Relaxed surfaces of LiZn2AlSe4 (I-42m)

Miller indices refer to the conventional cell with roughly a = 5.8 Å, c = 11.3 Å. A slab's termination, or an adsorbate's site, needn't be the most stable one. Unless it was free, the lattice is the bulk crystal's, which may come from another functional.

A (102) slab (6 Al, 6 Li, 24 Se and 12 Zn atoms), relaxed in r2SCAN+rVV10:
48
Lattice="5.7088 0 0 0 15.8929 0 0 0 24.0638" pbc="T T F"
Se 4.087 11.898 6.732
Se 4.449 7.961 6.762
Se 4.398 3.788 6.993
Se 4.251 15.745 7.031
Li 3.077 5.938 7.177
Zn 3.194 9.775 7.491
Al 3.136 13.772 7.617
Zn 3.158 1.922 7.673
Li 5.601 11.73 8.786
Zn 5.549 7.761 8.856
Al 5.63 3.894 8.993
Se 1.343 5.803 9.021
Se 1.38 9.76 9.079
Se 1.358 13.77 9.128
Zn 5.66 15.784 9.068
Se 1.304 1.896 9.156
Se 4.174 7.794 10.942
Se 4.175 11.685 10.95
Se 4.29 3.825 10.992
Zn 2.775 5.768 11.017
Al 2.774 9.717 11.01
Se 4.256 15.661 11.089
Li 2.81 1.827 11.167
Zn 2.788 13.695 11.177
Li 5.664 7.658 12.897
Zn 5.643 11.683 12.887
Zn 5.63 3.717 13.047
Se 1.401 9.717 12.975
Se 1.319 1.691 13.122
Se 1.436 5.66 13.072
Se 1.321 13.693 13.114
Al 5.628 15.661 13.054
Se 4.158 7.589 14.908
Se 4.213 11.608 14.936
Se 4.197 3.682 15.043
Zn 2.806 9.593 14.996
Se 4.234 15.618 14.985
Al 2.776 5.591 15.071
Zn 2.695 1.723 15.208
Li 2.747 13.648 15.278
Zn 0.303 7.563 16.39
Al 0.282 11.606 16.447
Zn 0.339 15.603 16.572
Li 0.223 3.547 16.887
Se 1.396 9.632 17.033
Se 1.543 5.697 17.071
Se 1.595 1.524 17.302
Se 1.233 13.48 17.332

A (101) slab (6 Al, 6 Li, 24 Se and 12 Zn atoms), relaxed in r2SCAN+rVV10:
48
Lattice="5.7088 0 0 0 12.4424 0 0 0 29.2774" pbc="T T F"
Li 0.122 12.424 7.379
Se 4.39 4.329 7.557
Se 1.563 10.495 7.612
Zn 3.166 2.846 8.824
Se 1.458 6.723 8.79
Zn 0.327 8.812 8.788
Se 4.153 0.598 9.007
Al 5.642 4.976 9.41
Al 2.782 11.135 9.528
Se 1.281 3.101 10.231
Se 4.16 9.276 10.192
Zn 2.791 7.267 10.755
Zn 5.691 1.126 10.891
Se 4.324 5.485 11.373
Se 1.436 11.694 11.433
Li 2.804 3.656 12.147
Li 5.642 9.816 12.134
Se 1.434 7.916 12.728
Se 4.271 1.728 12.799
Zn 5.661 6.057 13.334
Zn 2.814 12.287 13.377
Se 4.178 10.368 14.05
Se 1.328 4.157 14.076
Al 2.797 8.496 14.606
Al 5.651 2.31 14.672
Se 1.324 0.438 15.228
Se 4.183 6.648 15.201
Zn 2.807 4.749 15.944
Zn 5.668 10.96 15.901
Se 4.289 2.89 16.549
Se 1.416 9.078 16.479
Li 2.788 0.989 17.144
Li 5.658 7.149 17.131
Se 4.291 11.554 17.844
Se 1.47 5.32 17.904
Zn 2.837 9.68 18.386
Zn 5.645 3.538 18.522
Se 4.136 7.704 19.046
Se 1.305 1.529 19.085
Al 5.637 12.113 19.749
Al 2.788 5.83 19.868
Se 1.299 10.207 20.27
Zn 3.182 1.993 20.49
Se 4.313 4.082 20.487
Zn 0.312 7.959 20.453
Se 4.417 0.311 21.665
Se 1.536 6.476 21.721
Li 2.977 10.823 21.899

A (110) slab (5 Al, 5 Li, 20 Se and 10 Zn atoms), relaxed in r2SCAN+rVV10 with the first 16 atoms held:
40
Lattice="6.8448 0 0 -2.0833 6.52 0 0 0 32.2871" pbc="T T F"
Li 0 0 13.147
Se 2.334 0.871 13.147
Al 2.381 3.26 13.147
Se 4.642 4.032 13.147
Se 1.273 4.069 15.104
Zn 3.422 0 15.165
Se 5.737 0.809 15.227
Zn -1.042 3.26 15.165
Al 0 0 17.184
Se 2.261 0.772 17.184
Li 2.381 3.26 17.184
Se 4.715 4.131 17.184
Se 5.737 0.809 19.14
Zn 3.422 0 19.202
Zn -1.042 3.26 19.202
Se 1.273 4.069 19.264
Se 1.316 4.038 6.695
Se 5.809 0.757 7.084
Zn -0.643 3.127 7.559
Zn 1.587 6.181 7.559
Li 2.326 3.3 8.885
Se 2.275 0.804 9.145
Se 4.688 4.109 9.145
Al -2.059 6.503 9.071
Se 5.762 0.791 11.051
Zn -1.029 3.245 11.157
Se 1.296 4.052 11.154
Zn 1.357 6.512 11.157
Li 6.843 0.001 21.205
Se 2.351 0.866 21.235
Al 2.383 3.258 21.217
Se 4.652 4.017 21.235
Se 1.268 4.073 23.163
Zn 3.406 0.011 23.302
Se 5.742 0.806 23.329
Zn 5.788 3.272 23.302
Al -1.699 6.239 24.786
Li 2.512 3.164 25.099
Se 2.373 0.687 25.398
Se 4.829 4.05 25.398

A (102) slab (9 Al, 9 Li, 36 Se and 18 Zn atoms), relaxed in r2SCAN+rVV10 with the first 24 atoms held:
72
Lattice="5.7088 0 0 0 15.8929 0 0 0 30.0206" pbc="T T F"
Se 1.384 1.692 13.047
Zn 0 3.717 13.025
Li 0 7.69 13.025
Se 1.471 9.701 12.987
Zn 0 11.664 13.025
Se 1.384 13.689 13.002
Al 0 15.637 13.025
Se 1.471 5.68 13.063
Zn 2.854 1.666 15.01
Se 4.238 3.692 14.988
Al 2.854 5.64 15.01
Se 4.238 7.588 15.033
Zn 2.854 9.613 15.01
Se 4.325 11.576 15.048
Li 2.854 13.586 15.01
Se 4.325 15.597 14.972
Se 1.471 1.578 17.034
Li 0 3.589 16.996
Se 1.471 5.599 16.958
Zn 0 7.562 16.996
Se 1.384 9.588 16.973
Al 0 11.535 16.996
Se 1.384 13.483 17.019
Zn 0 15.509 16.996
Se 4.2 11.883 6.749
Se 4.536 7.955 6.8
Se 4.472 3.802 6.98
Se 4.335 15.748 7.003
Li 3.146 5.947 7.185
Zn 3.278 9.773 7.515
Zn 3.241 1.924 7.645
Al 3.226 13.768 7.578
Li 5.672 11.72 8.838
Zn 5.622 7.77 8.904
Al 5.704 3.901 8.982
Se 1.419 5.807 9.028
Zn 0.029 15.782 9.043
Se 1.375 1.898 9.115
Se 1.467 9.759 9.101
Se 1.438 13.767 9.072
Se 4.358 3.827 10.979
Zn 2.85 5.783 11.022
Se 4.261 7.794 11
Al 2.852 9.72 11.039
Se 4.276 11.668 11.015
Li 2.891 1.824 11.101
Zn 2.883 13.669 11.097
Se 4.326 15.662 11.064
Li 2.891 9.455 18.92
Zn 2.883 13.504 18.924
Al 2.852 1.559 18.981
Se 4.261 3.485 19.021
Zn 2.85 5.496 18.999
Se 4.358 7.452 19.041
Se 4.326 11.511 18.956
Se 4.276 15.504 19.005
Se 1.467 1.521 20.92
Se 1.375 9.381 20.906
Se 1.438 13.405 20.949
Se 1.419 5.472 20.992
Al 5.704 7.378 21.038
Zn 0.029 11.39 20.978
Zn 5.622 3.509 21.116
Li 5.672 15.452 21.182
Zn 3.241 9.355 22.375
Al 3.226 13.404 22.443
Zn 3.278 1.506 22.506
Li 3.146 5.332 22.836
Se 4.472 7.477 23.041
Se 4.335 11.424 23.018
Se 4.536 3.324 23.221
Se 4.2 15.289 23.271
